Crystal record: Fr8Pd4Sb3As (Imm2)

Fr8Pd4Sb3As was built from Fr2PdAs (Amm2; itself a constructed crystal) by replacing 75% of the As by Sb in an ordered pattern.

Method
The geometry is from r2SCAN (VASP, 450 eV cutoff) under symmetry constraints. Values from PBEsol (VASP) follow a separate relaxation.

Computing times, on virtual CPUs of a shared Intel Xeon server
Method | k-points | One run
r2SCAN (VASP) | 5×5×5 | 5.8 min on 16 CPUs
PBEsol (VASP) | 5×5×5 | 3.8 min on 12 CPUs
One run is the wall time to compute the 16-atom cell from scratch, at fixed geometry with those k-points, plus any analysis of its bands, orbitals and charges, which differs between methods.

The density of states is a broadened average over interpolated bands, and can be 20% or more from the value at the Fermi level itself.

Properties
Property | Method and value
Formation energy (eV/atom) | r2SCAN gives −0.394, PBEsol gives −0.264
Volume per atom (Å³) | r2SCAN gives 42.65, PBEsol gives 40.04
Density of states within 0.4 eV of E_F (states/eV per atom) | r2SCAN gives 0.61, PBEsol gives 0.65

It has no band gap in r2SCAN, and the states at the Fermi level are mainly Pd d and Sb p. The machine-learned potential PET-MAD-S 1.6 has no result, as it relaxes the crystal to another structure.

Stability
Its r2SCAN energy of mixing from Fr2PdAs and Fr2PdSb in the Amm2 structure is +7 meV/atom.

Structure
data_Fr8Pd4Sb3As
_symmetry_space_group_name_H-M 'Imm2'
_symmetry_Int_Tables_number 44
_cell_length_a 11.927
_cell_length_b 14.48
_cell_length_c 7.903
_cell_angle_alpha 90
_cell_angle_beta 90
_cell_angle_gamma 90
loop_
_atom_site_label
_atom_site_fract_x
_atom_site_fract_y
_atom_site_fract_z
As1 0 0 0.5311
Sb1 0 0.5 0.487
Sb2 0 0.2462 0.9337
Pd1 0 0.1446 0.6676
Pd2 0 0.3515 0.6717
Fr1 0.3338 0 0.4822
Fr2 0.1652 0 0.9892
Fr3 0.1696 0.2517 0.3586